Relaxed structures from a DFT study of B on C's site at the Si core of the Frank partial of vacancy type in SiC (P63mc)

They can include metastable forms and reference structures, such as a clean host or a free molecule. Learned potentials proposed many of the starting structures, and made any amorphous part.

The defect in the perfect supercell (BC383Si384, net moment 1 μB), relaxed in r2SCAN:
768
Lattice="15.992 -20.1532 0 15.992 20.1532 0 0 0 12.3107" pbc="T T T"
C 10.661 -13.226 0.001
C 15.992 -13.221 -0.001
Si 14.214 -12.592 0.001
C 8.884 -10.702 0
C 14.215 -10.698 0
C 19.546 -10.699 -0.001
Si 10.661 -10.077 0
Si 15.992 -10.075 0
Si 21.323 -10.076 0
C 10.661 -8.188 0
C 15.992 -8.187 0
C 21.323 -8.188 0.001
Si 7.108 -7.56 -0.001
Si 12.438 -7.557 0
Si 17.769 -7.557 0
Si 23.1 -7.558 0.001
C 12.438 -5.663 -0.001
C 17.769 -5.662 0.001
C 23.1 -5.663 0.002
Si 5.333 -5.044 -0.001
Si 15.992 -5.039 0
Si 21.323 -5.039 0.002
Si 26.654 -5.04 0.003
C 15.992 -3.151 0
C 21.323 -3.151 0.002
C 26.654 -3.151 0.005
Si 3.557 -2.525 0.001
Si 14.215 -2.52 -0.001
Si 19.546 -2.52 0.001
Si 24.877 -2.52 0.003
C 19.546 -0.625 0.001
C 24.876 -0.625 0.003
C 30.212 -0.624 0.008
Si 15.992 -0.002 0
Si 21.322 -0.002 0.002
Si 26.653 0 0.006
C 15.992 1.886 0
C 21.322 1.887 0.002
C 26.653 1.888 0.003
Si 17.769 2.517 0.001
Si 23.099 2.518 0.003
Si 28.429 2.521 0.004
C 12.438 4.412 -0.001
C 17.769 4.412 0.001
C 23.099 4.413 0.002
C 28.43 4.416 0.001
Si 15.992 5.035 0
Si 21.322 5.036 0.001
Si 26.652 5.039 0.002
C 10.661 6.925 -0.001
C 15.992 6.923 0
C 21.323 6.924 0.001
Si 8.885 7.557 -0.001
Si 14.215 7.554 0
Si 19.546 7.554 0
Si 24.876 7.557 0.001
C 14.215 9.448 0.001
C 19.546 9.448 0
C 8.884 9.452 0
Si 10.661 10.074 0.001
Si 15.992 10.07 0.001
Si 21.323 10.072 -0.001
C 10.661 11.963 0.002
C 15.992 11.957 0.001
Si 12.438 12.593 0.002
Si 17.77 12.587 -0.001
C 12.438 14.488 0.003
Si 14.226 17.629 0.009
Si 15.1 -17.624 1.544
C 15.102 -15.731 1.538
Si 13.326 -15.111 1.54
Si 18.659 -15.111 1.537
C 13.325 -13.223 1.54
C 18.658 -13.223 1.538
Si 11.549 -12.594 1.54
Si 16.88 -12.592 1.539
C 11.549 -10.7 1.539
C 16.881 -10.698 1.539
C 22.211 -10.7 1.538
Si 7.996 -10.079 1.539
Si 13.326 -10.076 1.539
Si 18.657 -10.076 1.539
C 7.996 -8.19 1.538
C 13.326 -8.187 1.539
C 18.657 -8.187 1.539
C 23.988 -8.189 1.54
Si 9.773 -7.558 1.538
Si 15.103 -7.557 1.539
Si 20.434 -7.557 1.539
Si 25.765 -7.559 1.541
C 9.774 -5.664 1.538
C 15.104 -5.662 1.539
C 20.434 -5.663 1.54
C 25.765 -5.664 1.542
Si 7.997 -5.041 1.537
Si 13.327 -5.039 1.538
Si 18.657 -5.039 1.54
Si 23.989 -5.04 1.541
C 2.685 -3.191 1.535
C 7.997 -3.152 1.536
C 13.327 -3.151 1.538
C 18.657 -3.151 1.54
C 23.988 -3.151 1.542
C 29.321 -3.151 1.544
Si 6.22 -2.522 1.534
Si 11.55 -2.52 1.537
Si 16.881 -2.52 1.539
Si 22.211 -2.52 1.541
Si 27.544 -2.52 1.544
C 6.224 -0.625 1.53
C 11.551 -0.625 1.536
C 16.881 -0.625 1.539
C 22.211 -0.625 1.54
C 27.54 -0.625 1.543
Si 2.714 0.033 1.484
Si 8 -0.001 1.534
Si 13.327 -0.002 1.537
Si 18.657 -0.002 1.54
Si 23.987 -0.001 1.542
C 2.68 1.916 1.527
C 7.997 1.888 1.535
C 13.327 1.887 1.538
C 18.657 1.886 1.54
C 23.988 1.887 1.541
C 29.318 1.89 1.542
Si 4.453 2.534 1.531
Si 9.774 2.519 1.536
Si 15.104 2.517 1.539
Si 20.434 2.518 1.54
Si 25.764 2.519 1.542
C 4.448 4.425 1.535
C 9.774 4.413 1.537
C 15.103 4.412 1.539
C 20.434 4.412 1.54
C 25.765 4.414 1.541
Si 7.997 5.038 1.537
Si 13.327 5.035 1.538
Si 18.657 5.035 1.54
Si 23.988 5.037 1.54
C 7.996 6.927 1.538
C 13.326 6.923 1.539
C 18.657 6.923 1.539
C 23.988 6.925 1.54
Si 6.22 7.559 1.538
Si 11.55 7.555 1.539
Si 16.88 7.553 1.539
Si 22.211 7.555 1.54
C 11.549 9.449 1.539
C 16.881 9.447 1.54
C 22.211 9.449 1.539
Si 7.996 10.076 1.539
Si 13.326 10.072 1.54
Si 18.658 10.07 1.539
C 13.325 11.959 1.541
C 18.659 11.957 1.539
Si 15.103 12.587 1.541
Si 20.438 12.586 1.538
C 15.102 14.478 1.542
C 20.443 14.475 1.537
Si 13.329 15.111 1.542
Si 18.667 15.091 1.538
B 0.888 -0.65 1.571
Si 29.318 0 1.551
Si 16.886 17.572 1.559
C 15.976 -18.236 3.094
Si 17.763 -17.633 3.072
C 17.768 -15.736 3.074
Si 15.99 -15.111 3.079
C 10.661 -13.226 3.079
C 15.992 -13.223 3.078
C 21.324 -13.224 3.077
Si 14.214 -12.593 3.078
Si 19.546 -12.593 3.077
C 8.884 -10.702 3.078
C 14.215 -10.699 3.078
C 19.546 -10.699 3.077
Si 10.661 -10.077 3.078
Si 15.992 -10.075 3.078
Si 21.323 -10.076 3.078
C 10.661 -8.188 3.077
C 15.992 -8.187 3.078
C 21.323 -8.188 3.078
Si 7.108 -7.56 3.077
Si 12.438 -7.557 3.077
Si 17.769 -7.557 3.078
Si 23.1 -7.558 3.079
C 7.109 -5.665 3.077
C 12.438 -5.662 3.077
C 17.769 -5.662 3.078
C 23.1 -5.663 3.08
Si 5.331 -5.044 3.075
Si 10.661 -5.04 3.077
Si 15.992 -5.039 3.078
Si 21.323 -5.039 3.079
Si 26.654 -5.04 3.081
C 5.332 -3.153 3.074
C 10.662 -3.151 3.076
C 15.992 -3.151 3.078
C 21.323 -3.151 3.079
C 26.654 -3.151 3.082
Si 3.55 -2.528 3.068
Si 8.885 -2.521 3.075
Si 14.215 -2.52 3.077
Si 19.546 -2.52 3.079
Si 24.877 -2.52 3.081
C 3.552 -0.629 3.065
C 8.886 -0.625 3.073
C 14.216 -0.625 3.076
C 19.546 -0.625 3.078
C 24.874 -0.625 3.081
C 30.167 -0.628 3.107
Si 5.335 0.002 3.064
Si 10.663 -0.002 3.075
Si 15.992 -0.002 3.077
Si 21.322 -0.002 3.079
Si 26.651 -0.002 3.083
Si 31.932 0.024 3.11
C 5.331 1.89 3.071
C 10.662 1.887 3.075
C 15.992 1.886 3.078
C 21.323 1.887 3.079
C 26.652 1.888 3.081
Si 7.109 2.52 3.074
Si 12.439 2.518 3.076
Si 17.769 2.517 3.078
Si 23.099 2.518 3.08
Si 28.429 2.521 3.082
C 7.109 4.415 3.075
C 12.438 4.412 3.077
C 17.769 4.411 3.078
C 23.099 4.412 3.079
C 28.43 4.416 3.08
Si 5.333 5.042 3.076
Si 10.662 5.036 3.076
Si 15.992 5.035 3.078
Si 21.323 5.036 3.079
Si 26.653 5.038 3.08
C 10.661 6.924 3.077
C 15.992 6.923 3.078
C 21.323 6.924 3.079
Si 8.885 7.557 3.077
Si 14.215 7.554 3.078
Si 19.546 7.554 3.079
Si 24.876 7.557 3.079
C 14.214 9.448 3.079
C 19.546 9.448 3.079
C 8.884 9.451 3.078
Si 10.661 10.074 3.078
Si 15.992 10.07 3.079
Si 21.323 10.072 3.079
C 10.661 11.963 3.079
C 15.991 11.957 3.08
C 21.324 11.959 3.079
Si 12.438 12.592 3.08
Si 17.769 12.587 3.079
C 12.438 14.487 3.081
C 17.769 14.478 3.078
Si 15.986 15.091 3.089
C 15.98 16.96 3.099
Si 14.216 17.628 3.089
Si 15.095 -17.618 4.624
C 15.098 -15.727 4.622
Si 13.323 -15.11 4.619
Si 18.656 -15.114 4.613
C 13.324 -13.222 4.617
C 18.657 -13.225 4.615
Si 11.548 -12.593 4.617
Si 16.881 -12.593 4.616
C 11.549 -10.699 4.617
C 16.881 -10.699 4.616
C 22.211 -10.7 4.617
Si 7.996 -10.078 4.617
Si 13.326 -10.076 4.617
Si 18.658 -10.076 4.616
C 7.996 -8.19 4.617
C 13.326 -8.187 4.616
C 18.657 -8.187 4.617
C 23.988 -8.189 4.618
Si 9.773 -7.558 4.616
Si 15.103 -7.557 4.616
Si 20.434 -7.557 4.617
Si 25.765 -7.559 4.618
C 9.773 -5.663 4.616
C 15.104 -5.662 4.616
C 20.434 -5.662 4.618
C 25.765 -5.664 4.62
Si 7.996 -5.04 4.615
Si 13.327 -5.039 4.616
Si 18.658 -5.039 4.617
Si 23.988 -5.04 4.619
C 2.662 -3.153 4.612
C 7.996 -3.151 4.614
C 13.327 -3.151 4.615
C 18.658 -3.151 4.617
C 23.988 -3.151 4.62
C 29.314 -3.156 4.625
Si 6.218 -2.522 4.612
Si 11.55 -2.52 4.615
Si 16.881 -2.52 4.617
Si 22.211 -2.52 4.619
Si 27.539 -2.521 4.623
C 0.877 -0.629 4.636
C 6.217 -0.626 4.608
C 11.55 -0.625 4.614
C 16.881 -0.625 4.616
C 22.21 -0.625 4.619
C 27.526 -0.626 4.629
Si 2.652 -0.003 4.601
Si 7.997 -0.001 4.61
Si 13.327 -0.002 4.615
Si 18.657 -0.002 4.617
Si 23.986 -0.002 4.62
Si 29.298 0 4.633
C 2.661 1.887 4.608
C 7.996 1.887 4.612
C 13.327 1.886 4.615
C 18.657 1.886 4.617
C 23.987 1.887 4.619
C 29.312 1.892 4.624
Si 4.439 2.519 4.61
Si 9.773 2.518 4.614
Si 15.104 2.517 4.616
Si 20.434 2.517 4.618
Si 25.763 2.519 4.62
C 4.441 4.414 4.612
C 9.773 4.413 4.615
C 15.103 4.412 4.617
C 20.434 4.412 4.618
C 25.764 4.414 4.619
Si 7.996 5.037 4.615
Si 13.327 5.035 4.616
Si 18.657 5.035 4.617
Si 23.988 5.037 4.618
C 7.996 6.926 4.615
C 13.326 6.923 4.617
C 18.657 6.923 4.617
C 23.988 6.925 4.618
Si 6.22 7.559 4.616
Si 11.55 7.555 4.616
Si 16.881 7.554 4.617
Si 22.211 7.555 4.618
C 11.549 9.449 4.617
C 16.881 9.447 4.618
C 22.212 9.449 4.617
Si 7.996 10.076 4.617
Si 13.325 10.071 4.618
Si 18.658 10.071 4.618
C 13.324 11.958 4.619
C 18.658 11.959 4.618
Si 15.101 12.585 4.622
Si 20.434 12.592 4.616
C 15.098 14.473 4.627
C 20.434 14.487 4.615
Si 13.326 15.108 4.622
Si 18.655 15.11 4.614
Si 16.872 17.626 4.616
Si 17.766 -17.634 6.149
Si 3.551 -2.521 6.149
C 3.55 -0.625 6.143
C 8.884 -0.625 6.15
Si 5.327 -0.001 6.146
C 5.329 1.888 6.149
C 15.987 -18.262 6.157
C 17.767 -15.738 6.152
Si 15.991 -15.109 6.156
C 10.66 -13.226 6.156
C 15.992 -13.222 6.156
C 21.323 -13.226 6.154
Si 14.215 -12.593 6.156
Si 19.546 -12.594 6.154
C 8.884 -10.701 6.156
C 14.215 -10.699 6.156
C 19.546 -10.7 6.155
Si 10.661 -10.077 6.156
Si 15.992 -10.075 6.155
Si 21.323 -10.076 6.155
C 10.661 -8.188 6.155
C 15.992 -8.187 6.155
C 21.323 -8.188 6.156
Si 7.107 -7.559 6.155
Si 12.438 -7.557 6.155
Si 17.769 -7.556 6.155
Si 23.1 -7.558 6.156
C 7.107 -5.664 6.154
C 12.438 -5.663 6.155
C 17.769 -5.662 6.156
C 23.1 -5.663 6.158
Si 5.329 -5.041 6.153
Si 10.661 -5.039 6.154
Si 15.992 -5.039 6.155
Si 21.323 -5.039 6.157
Si 26.652 -5.041 6.16
C 5.329 -3.151 6.151
C 10.661 -3.151 6.153
C 15.992 -3.15 6.155
C 21.323 -3.151 6.157
C 26.651 -3.152 6.162
Si 8.884 -2.52 6.152
Si 14.216 -2.52 6.154
Si 19.546 -2.52 6.156
Si 24.875 -2.52 6.16
C 14.216 -0.625 6.154
C 19.546 -0.625 6.156
C 24.871 -0.625 6.162
C 30.199 -0.625 6.165
Si 10.662 -0.002 6.152
Si 15.992 -0.002 6.155
Si 21.322 -0.002 6.157
Si 26.645 -0.001 6.163
Si 31.975 0.001 6.162
C 10.662 1.887 6.153
C 15.992 1.886 6.155
C 21.322 1.887 6.157
C 26.649 1.888 6.161
Si 7.107 2.519 6.151
Si 12.439 2.518 6.154
Si 17.769 2.517 6.156
Si 23.099 2.518 6.158
Si 28.425 2.522 6.16
C 7.107 4.413 6.153
C 12.438 4.412 6.155
C 17.769 4.411 6.156
C 23.099 4.413 6.157
C 28.427 4.417 6.158
Si 5.33 5.038 6.152
Si 10.662 5.036 6.154
Si 15.992 5.035 6.155
Si 21.322 5.036 6.157
Si 26.651 5.039 6.158
C 10.661 6.925 6.155
C 15.992 6.923 6.156
C 21.323 6.924 6.156
Si 8.885 7.557 6.154
Si 14.215 7.554 6.156
Si 19.546 7.554 6.156
Si 24.876 7.557 6.156
C 14.215 9.448 6.156
C 19.546 9.448 6.156
C 8.884 9.451 6.155
Si 10.661 10.074 6.156
Si 15.993 10.071 6.157
Si 21.323 10.074 6.156
C 10.66 11.963 6.157
C 15.992 11.957 6.159
C 21.323 11.962 6.155
Si 12.437 12.592 6.158
Si 17.768 12.591 6.156
C 12.436 14.486 6.16
C 17.768 14.487 6.155
Si 15.989 15.108 6.158
C 15.989 16.998 6.161
Si 14.213 17.631 6.161
Si 15.101 -17.629 7.693
C 15.102 -15.735 7.694
Si 13.325 -15.112 7.695
Si 18.657 -15.114 7.69
C 13.326 -13.224 7.695
C 18.658 -13.225 7.692
Si 11.549 -12.594 7.695
Si 16.881 -12.591 7.693
C 11.55 -10.7 7.694
C 16.881 -10.698 7.694
C 22.211 -10.701 7.694
Si 7.996 -10.078 7.694
Si 13.326 -10.076 7.694
Si 18.658 -10.075 7.694
C 7.996 -8.189 7.694
C 13.327 -8.187 7.694
C 18.657 -8.187 7.694
C 23.988 -8.189 7.695
Si 9.773 -7.558 7.694
Si 15.103 -7.556 7.694
Si 20.434 -7.557 7.695
Si 25.765 -7.559 7.696
C 9.773 -5.663 7.693
C 15.104 -5.662 7.694
C 20.434 -5.662 7.695
C 25.764 -5.664 7.698
Si 7.996 -5.04 7.692
Si 13.327 -5.039 7.693
Si 18.657 -5.039 7.695
Si 23.988 -5.04 7.697
C 2.665 -3.151 7.692
C 7.996 -3.151 7.691
C 13.327 -3.151 7.693
C 18.657 -3.15 7.695
C 23.987 -3.151 7.698
C 29.317 -3.152 7.701
Si 6.218 -2.521 7.689
Si 11.55 -2.52 7.692
Si 16.881 -2.52 7.694
Si 22.21 -2.52 7.697
Si 27.541 -2.521 7.7
C 0.888 -0.625 7.695
C 6.22 -0.625 7.684
C 11.551 -0.625 7.69
C 16.881 -0.625 7.694
C 22.209 -0.625 7.697
C 27.539 -0.625 7.701
Si 2.665 -0.001 7.684
Si 7.997 -0.001 7.688
Si 13.328 -0.002 7.692
Si 18.657 -0.002 7.695
Si 23.985 -0.001 7.699
Si 29.314 0 7.699
C 2.664 1.889 7.688
C 7.996 1.887 7.689
C 13.327 1.887 7.693
C 18.657 1.886 7.695
C 23.986 1.887 7.698
C 29.316 1.89 7.699
Si 4.442 2.519 7.688
Si 9.773 2.518 7.691
Si 15.104 2.517 7.694
Si 20.434 2.517 7.696
Si 25.762 2.52 7.698
C 4.442 4.414 7.691
C 9.773 4.413 7.692
C 15.104 4.412 7.694
C 20.434 4.412 7.695
C 25.763 4.414 7.697
Si 7.996 5.037 7.692
Si 13.327 5.036 7.694
Si 18.657 5.035 7.695
Si 23.987 5.037 7.696
C 7.996 6.926 7.693
C 13.326 6.924 7.694
C 18.657 6.923 7.695
C 23.987 6.926 7.695
Si 6.219 7.558 7.692
Si 11.55 7.556 7.694
Si 16.881 7.553 7.695
Si 22.211 7.556 7.695
C 11.55 9.45 7.695
C 16.881 9.447 7.695
C 22.211 9.45 7.694
Si 7.996 10.075 7.694
Si 13.327 10.073 7.695
Si 18.658 10.072 7.695
C 13.326 11.961 7.697
C 18.658 11.961 7.695
Si 15.104 12.591 7.696
Si 20.434 12.594 7.694
C 15.103 14.486 7.698
C 20.434 14.489 7.693
Si 13.326 15.111 7.698
Si 18.656 15.112 7.693
Si 16.879 17.631 7.696
Si 15.991 -20.148 9.224
C 15.991 -18.26 9.232
Si 17.77 -17.631 9.227
C 17.769 -15.736 9.23
Si 15.992 -15.108 9.23
C 10.661 -13.226 9.234
C 15.993 -13.221 9.232
C 21.323 -13.226 9.231
Si 14.215 -12.592 9.233
Si 19.547 -12.593 9.231
C 8.884 -10.702 9.233
C 14.215 -10.698 9.233
C 19.546 -10.699 9.232
Si 10.661 -10.077 9.233
Si 15.992 -10.075 9.233
Si 21.323 -10.076 9.232
C 10.661 -8.188 9.232
C 15.992 -8.187 9.233
C 21.323 -8.188 9.233
Si 7.107 -7.559 9.232
Si 12.438 -7.557 9.233
Si 17.769 -7.556 9.233
Si 23.1 -7.558 9.234
C 7.108 -5.664 9.231
C 12.438 -5.663 9.232
C 17.769 -5.662 9.233
C 23.099 -5.663 9.236
Si 5.33 -5.041 9.231
Si 10.662 -5.04 9.232
Si 15.992 -5.039 9.233
Si 21.323 -5.039 9.235
Si 26.653 -5.041 9.237
C 5.331 -3.151 9.23
C 10.662 -3.151 9.23
C 15.992 -3.151 9.233
C 21.322 -3.151 9.235
C 26.653 -3.151 9.239
Si 3.554 -2.521 9.23
Si 8.886 -2.52 9.229
Si 14.215 -2.52 9.232
Si 19.546 -2.52 9.234
Si 24.876 -2.52 9.237
C 3.558 -0.625 9.22
C 8.889 -0.625 9.225
C 14.216 -0.625 9.231
C 19.545 -0.625 9.234
C 24.876 -0.625 9.238
C 30.208 -0.624 9.238
Si 5.335 -0.001 9.223
Si 10.664 -0.002 9.229
Si 15.992 -0.002 9.233
Si 21.322 -0.002 9.236
Si 26.652 0 9.237
C 5.332 1.888 9.227
C 10.663 1.887 9.23
C 15.992 1.886 9.233
C 21.322 1.887 9.235
C 26.652 1.888 9.237
Si 7.109 2.519 9.228
Si 12.439 2.518 9.231
Si 17.769 2.517 9.234
Si 23.098 2.519 9.236
Si 28.427 2.523 9.235
C 7.108 4.414 9.23
C 12.438 4.412 9.232
C 17.769 4.411 9.234
C 23.099 4.413 9.235
C 28.428 4.416 9.235
Si 5.331 5.039 9.229
Si 10.662 5.037 9.231
Si 15.992 5.035 9.233
Si 21.322 5.036 9.234
Si 26.651 5.039 9.235
C 10.661 6.925 9.232
C 15.992 6.923 9.233
C 21.323 6.924 9.234
Si 8.885 7.557 9.232
Si 14.215 7.554 9.233
Si 19.546 7.554 9.233
Si 24.876 7.557 9.234
C 14.215 9.449 9.234
C 19.546 9.448 9.233
C 8.884 9.451 9.233
Si 10.661 10.074 9.233
Si 15.993 10.071 9.234
Si 21.323 10.074 9.233
C 10.661 11.963 9.235
C 15.993 11.959 9.234
C 21.323 11.962 9.232
Si 12.438 12.593 9.235
Si 17.769 12.592 9.233
C 12.437 14.488 9.237
C 17.769 14.487 9.233
Si 15.991 15.11 9.236
C 15.992 17.001 9.237
Si 14.216 17.632 9.239
Si 15.099 -17.614 10.762
C 15.1 -15.726 10.767
Si 13.323 -15.109 10.772
Si 18.659 -15.109 10.768
C 13.325 -13.222 10.772
C 18.658 -13.222 10.769
Si 11.548 -12.593 10.773
Si 16.881 -12.592 10.771
C 11.549 -10.699 10.772
C 16.881 -10.698 10.772
C 22.211 -10.7 10.771
Si 7.996 -10.079 10.772
Si 13.326 -10.075 10.772
Si 18.658 -10.075 10.771
C 7.997 -8.19 10.771
C 13.326 -8.187 10.771
C 18.657 -8.187 10.772
C 23.988 -8.189 10.773
Si 9.773 -7.558 10.771
Si 15.103 -7.557 10.772
Si 20.434 -7.557 10.772
Si 25.765 -7.559 10.774
C 9.774 -5.664 10.77
C 15.104 -5.662 10.772
C 20.434 -5.663 10.773
C 25.765 -5.664 10.775
Si 7.997 -5.041 10.77
Si 13.327 -5.039 10.771
Si 18.657 -5.039 10.773
Si 23.988 -5.04 10.774
C 2.666 -3.151 10.771
C 7.999 -3.152 10.768
C 13.327 -3.151 10.771
C 18.657 -3.151 10.773
C 23.988 -3.151 10.775
C 29.321 -3.151 10.778
Si 6.222 -2.521 10.767
Si 11.55 -2.52 10.77
Si 16.881 -2.52 10.772
Si 22.211 -2.52 10.774
Si 27.544 -2.521 10.778
C 0.895 -0.623 10.757
C 6.233 -0.625 10.757
C 11.551 -0.625 10.769
C 16.88 -0.625 10.772
C 22.211 -0.625 10.774
C 27.544 -0.625 10.778
Si 2.676 0.001 10.757
Si 8.004 -0.001 10.763
Si 13.328 -0.002 10.77
Si 18.657 -0.002 10.773
Si 23.987 -0.001 10.775
Si 29.319 0.005 10.771
C 2.668 1.891 10.765
C 7.999 1.888 10.767
C 13.327 1.887 10.771
C 18.657 1.886 10.773
C 23.987 1.888 10.775
C 29.32 1.892 10.775
Si 4.446 2.522 10.765
Si 9.775 2.519 10.768
Si 15.104 2.517 10.771
Si 20.434 2.518 10.774
Si 25.764 2.519 10.776
C 4.443 4.417 10.768
C 9.774 4.413 10.77
C 15.103 4.412 10.772
C 20.434 4.412 10.773
C 25.764 4.414 10.774
Si 7.997 5.038 10.769
Si 13.327 5.036 10.771
Si 18.657 5.035 10.773
Si 23.987 5.037 10.774
C 7.996 6.927 10.77
C 13.326 6.924 10.772
C 18.657 6.923 10.772
C 23.988 6.925 10.773
Si 6.22 7.559 10.77
Si 11.55 7.555 10.771
Si 16.881 7.554 10.772
Si 22.211 7.555 10.772
C 11.549 9.45 10.772
C 16.881 9.447 10.772
C 22.212 9.449 10.771
Si 7.996 10.076 10.772
Si 13.326 10.072 10.773
Si 18.658 10.071 10.772
C 13.325 11.96 10.774
C 18.658 11.959 10.771
Si 15.103 12.587 10.772
Si 20.434 12.592 10.771
C 15.101 14.478 10.77
C 20.435 14.487 10.771
Si 13.328 15.111 10.776
Si 18.657 15.111 10.773
Si 16.88 17.631 10.78
Si 15.989 -20.1 12.26
C 15.989 -18.23 12.299
Si 17.775 -17.618 12.302
C 17.77 -15.727 12.306
Si 15.991 -15.108 12.309
C 21.324 -13.223 12.308
Si 19.546 -12.593 12.309
C 7.11 -5.666 12.308
Si 10.662 -5.04 12.309
C 5.335 -3.155 12.306
C 10.662 -3.151 12.309
Si 8.886 -2.521 12.307
C 3.59 -0.626 12.28
C 8.887 -0.625 12.305
C 14.215 -0.625 12.309
Si 5.352 0.001 12.292
Si 10.663 -0.002 12.308
C 5.337 1.891 12.303
C 10.662 1.887 12.308
Si 7.113 2.522 12.305
Si 12.439 2.518 12.309
C 7.11 4.416 12.307
Si 5.334 5.043 12.306
Si 10.662 5.037 12.309
C 21.324 11.959 12.309
C 17.771 14.478 12.309
Si 15.991 15.095 12.309
C 15.988 16.972 12.302
